Relaxed structures from a DFT study of these cases:
- the reaction Mg(CO)* + CO(g) → Mg(CO)2* at a top Mg atom (originally bonded to 5 Cl) on MgCl2(10-14)
- the reaction Mg(CO)2* + 2 Cl* → Mg vacancy + MgCl2(CO)2(g) at a top Mg atom (originally bonded to 5 Cl) on MgCl2(10-14)
- the reaction Mg* + 2 Cl* → Mg vacancy + MgCl2(g) at a top Mg atom (originally bonded to 5 Cl) on MgCl2(10-14)
- the reaction Mg* + 2 Cl* + 2 CO(g) → Mg vacancy + MgCl2(CO)2(g) at a top Mg atom (originally bonded to 5 Cl) on MgCl2(10-14)
- the etch reaction MgCl2(s) + 2 CO(g) → MgCl2(CO)2(g) of bulk MgCl2 (R-3m)
- a top Mg atom (originally bonded to 5 Cl) carrying 1 CO on MgCl2(10-14)
- a top Mg atom (originally bonded to 5 Cl) carrying 2 CO on MgCl2(10-14)

They can include metastable forms and reference structures, such as a clean host or a free molecule. Learned potentials proposed many of the starting structures, and made any amorphous part.

A slab (2 C, 48 Cl, 24 Mg and 2 O atoms), relaxed in r2SCAN+rVV10 with the first 18 atoms held:
76
Lattice="13.0282 0 0 -5.1109 11.9838 0 0 0 27.5" pbc="T T F"
Cl 9.892 1.832 6.002
Cl 6.869 3.83 6.003
Cl 3.846 5.826 6.003
Cl 0.823 7.823 6.002
Cl -2.2 9.82 6
Cl 7.805 11.818 6
Cl 5.068 1.102 6.438
Cl 2.045 3.099 6.439
Cl -0.978 5.096 6.438
Cl 9.027 7.093 6.437
Cl 6.004 9.091 6.437
Cl 2.981 11.088 6.437
Mg 7.574 1.609 6.532
Mg 4.551 3.606 6.533
Mg 1.528 5.603 6.533
Mg -1.496 7.6 6.531
Mg 8.51 9.597 6.531
Mg 5.486 11.595 6.531
Mg 4.962 0.94 8.911
Mg 1.943 2.937 8.916
Mg -1.095 4.924 8.924
Mg 8.909 6.918 8.931
Mg 5.894 8.923 8.922
Cl 0.42 10.497 8.937
Mg 2.874 10.929 8.908
Cl 2.508 0.514 8.955
Cl 7.437 1.4 8.965
Cl -0.516 2.508 8.986
Cl 4.422 3.392 8.959
Cl 9.473 4.491 9.032
Cl 1.386 5.384 8.953
Cl 6.465 6.491 9.018
Cl -1.649 7.373 8.954
Cl 3.443 8.506 8.956
Cl 8.36 9.377 8.954
Cl 5.342 11.385 8.958
Cl 4.901 0.82 11.413
Cl 1.913 2.846 11.418
Cl -1.119 4.858 11.431
Cl 0.899 7.94 11.403
Cl 5.82 8.866 11.432
Cl -2.134 9.943 11.408
Mg 0.329 10.373 11.441
Cl 2.787 10.826 11.418
Mg 2.455 0.419 11.469
Mg -0.539 2.444 11.503
Cl 3.945 5.988 11.461
Cl 8.859 6.862 11.452
Mg 3.373 8.413 11.469
Cl 7.906 11.967 11.467
Cl 10.043 1.985 11.649
Mg 9.437 4.424 11.555
Mg 6.414 6.438 11.552
Cl 6.977 4.004 11.779
Mg 0.705 7.71 13.827
Mg -2.281 9.694 13.832
O 6.945 0.794 13.912
Mg 3.737 5.819 13.883
Cl 0.202 10.179 13.94
Mg 7.838 11.763 13.893
Cl 2.403 0.228 13.958
Cl -0.439 2.318 14.002
Cl 9.452 4.377 14.004
Cl 3.197 8.293 13.954
C 7.96 1.241 14.085
Cl 6.224 6.538 14.067
Mg 10.133 1.989 14.19
Cl 4.49 3.637 14.311
Cl -1.612 7.464 14.332
Mg 6.839 4.206 14.354
Cl 1.428 5.528 14.4
Cl 8.447 9.514 14.391
Cl 5.547 11.619 14.52
Cl 7.391 3.054 16.269
C 10.281 2.334 16.477
O 10.5 2.467 17.57

A slab (2 C, 48 Cl, 24 Mg and 2 O atoms), relaxed in r2SCAN+rVV10 with the first 18 atoms held:
76
Lattice="13.0282 0 0 -5.1109 11.9838 0 0 0 27.5" pbc="T T F"
Cl 9.892 1.832 6.002
Cl 6.869 3.83 6.003
Cl 3.846 5.826 6.003
Cl 0.823 7.823 6.002
Cl -2.2 9.82 6
Cl 7.805 11.818 6
Cl 5.068 1.102 6.438
Cl 2.045 3.099 6.439
Cl -0.978 5.096 6.438
Cl 9.027 7.093 6.437
Cl 6.004 9.091 6.437
Cl 2.981 11.088 6.437
Mg 7.574 1.609 6.532
Mg 4.551 3.606 6.533
Mg 1.528 5.603 6.533
Mg -1.496 7.6 6.531
Mg 8.51 9.597 6.531
Mg 5.486 11.595 6.531
Mg 4.954 0.938 8.922
Mg 1.938 2.939 8.927
Mg -1.087 4.931 8.911
Mg 8.922 6.932 8.925
Cl -1.636 7.398 8.949
Mg 5.899 8.922 8.921
Mg 2.864 10.912 8.89
Cl 2.494 0.511 9.031
Cl 7.426 1.388 8.958
Cl -0.504 2.502 8.98
Cl 4.417 3.39 8.962
Cl 9.477 4.514 8.98
Cl 1.397 5.395 8.951
Cl 6.47 6.491 9.031
Cl 3.446 8.474 8.965
Cl 8.364 9.39 8.96
Cl 0.393 10.49 8.966
Cl 5.342 11.372 8.957
Cl 4.922 0.854 11.438
Cl 1.884 2.88 11.431
Cl -1.101 4.909 11.384
Cl 8.889 6.862 11.429
Cl 5.833 8.861 11.437
Cl 2.795 10.809 11.363
Cl 10.027 2.036 11.539
Mg -0.619 2.456 11.494
Mg 9.48 4.393 11.495
Cl 0.91 7.953 11.511
Mg 3.388 8.394 11.471
Mg 0.341 10.406 11.471
Mg 2.452 0.481 11.56
Cl 3.988 5.959 11.568
Mg 6.461 6.443 11.559
Cl -2.133 10.001 11.565
Cl 13.01 0.024 11.794
Cl 7.009 3.992 11.8
Mg 0.824 7.821 13.945
Cl -0.477 2.595 13.967
Cl 9.558 4.584 13.966
Mg 3.89 5.867 14.003
Cl 3.321 8.352 13.98
Mg -2.182 9.869 14
Cl 0.326 10.324 13.978
Cl 2.562 0.442 14.083
Cl 6.383 6.536 14.083
C 9.069 0.612 14.206
O 3.335 11.663 14.171
Mg 0.107 0.126 14.298
Mg 7.06 4.156 14.303
Cl 1.569 5.636 14.571
Cl -1.48 7.647 14.572
Cl 8.556 9.783 14.644
Cl 4.712 3.729 14.651
Mg 10.264 2.396 14.996
Cl 11.41 0.366 15.976
Cl 7.955 2.672 15.986
C 11.163 3.74 16.687
O -1.413 4.421 17.453

A slab (2 C, 48 Cl, 24 Mg and 2 O atoms), relaxed in r2SCAN+rVV10 with the first 18 atoms held:
76
Lattice="13.0282 0 0 -5.1109 11.9838 0 0 0 27.5" pbc="T T F"
Cl 9.892 1.832 6.002
Cl 6.869 3.83 6.003
Cl 3.846 5.826 6.003
Cl 0.823 7.823 6.002
Cl -2.2 9.82 6
Cl 7.805 11.818 6
Cl 5.068 1.102 6.438
Cl 2.045 3.099 6.439
Cl -0.978 5.096 6.438
Cl 9.027 7.093 6.437
Cl 6.004 9.091 6.437
Cl 2.981 11.088 6.437
Mg 7.574 1.609 6.532
Mg 4.551 3.606 6.533
Mg 1.528 5.603 6.533
Mg -1.496 7.6 6.531
Mg 8.51 9.597 6.531
Mg 5.486 11.595 6.531
Mg 4.959 0.942 8.919
Mg 1.936 2.933 8.925
Mg -1.089 4.928 8.922
Cl 1.39 5.385 8.95
Mg 8.917 6.927 8.925
Cl -1.642 7.387 8.949
Cl 3.446 8.491 8.942
Mg 5.9 8.928 8.918
Cl 0.409 10.497 8.943
Mg 2.871 10.922 8.896
Cl 2.499 0.513 9.002
Cl 7.439 1.394 8.962
Cl -0.525 2.501 9.028
Cl 4.419 3.389 8.957
Cl 9.485 4.495 9.028
Cl 6.471 6.496 9.001
Cl 8.363 9.391 8.955
Cl 5.343 11.385 8.961
Cl 4.926 0.839 11.427
Cl 1.92 2.872 11.426
Cl -1.103 4.907 11.413
Cl 8.867 6.889 11.425
Cl 0.901 7.941 11.432
Mg 3.375 8.378 11.444
Cl 5.817 8.857 11.426
Mg 0.333 10.388 11.445
Cl 2.795 10.807 11.385
Mg 2.459 0.459 11.529
Cl 3.97 5.948 11.472
Mg 6.435 6.438 11.527
Cl -2.136 9.982 11.473
Mg -0.565 2.476 11.552
Mg 9.476 4.448 11.552
Cl 13.011 0.022 11.691
Cl 7.005 3.989 11.69
Cl 10.031 2.039 11.814
Mg 3.81 5.787 13.901
Mg 0.772 7.744 13.861
Cl 3.271 8.257 13.934
Mg -2.218 9.772 13.902
Cl 0.264 10.245 13.934
Cl 2.538 0.349 14.037
Cl -0.427 2.528 13.992
Cl 9.469 4.595 13.991
Cl 6.302 6.466 14.037
Mg 0.09 0.016 14.175
C 8.799 0.173 14.247
Mg 6.958 4.084 14.175
Cl 1.495 5.549 14.446
Cl -1.531 7.549 14.447
Mg 10.1 2.144 14.537
Cl 4.607 3.635 14.473
Cl 8.517 9.663 14.474
O 3.094 11.258 14.566
Cl 11.263 0.116 15.65
Cl 7.778 2.418 15.651
C 10.756 3.134 16.572
O 11.049 3.571 17.563

A molecule (2 C, 2 Cl, 1 Mg and 2 O atoms), relaxed in r2SCAN+rVV10:
7
pbc="F F F"
Mg -0.303 -0.825 -0.145
Cl -1.579 -0.585 -1.936
Cl 0.609 -2.04 1.461
C -1.211 0.913 1.148
O -1.742 1.671 1.778
C 1.637 0.233 -0.935
O 2.588 0.632 -1.371
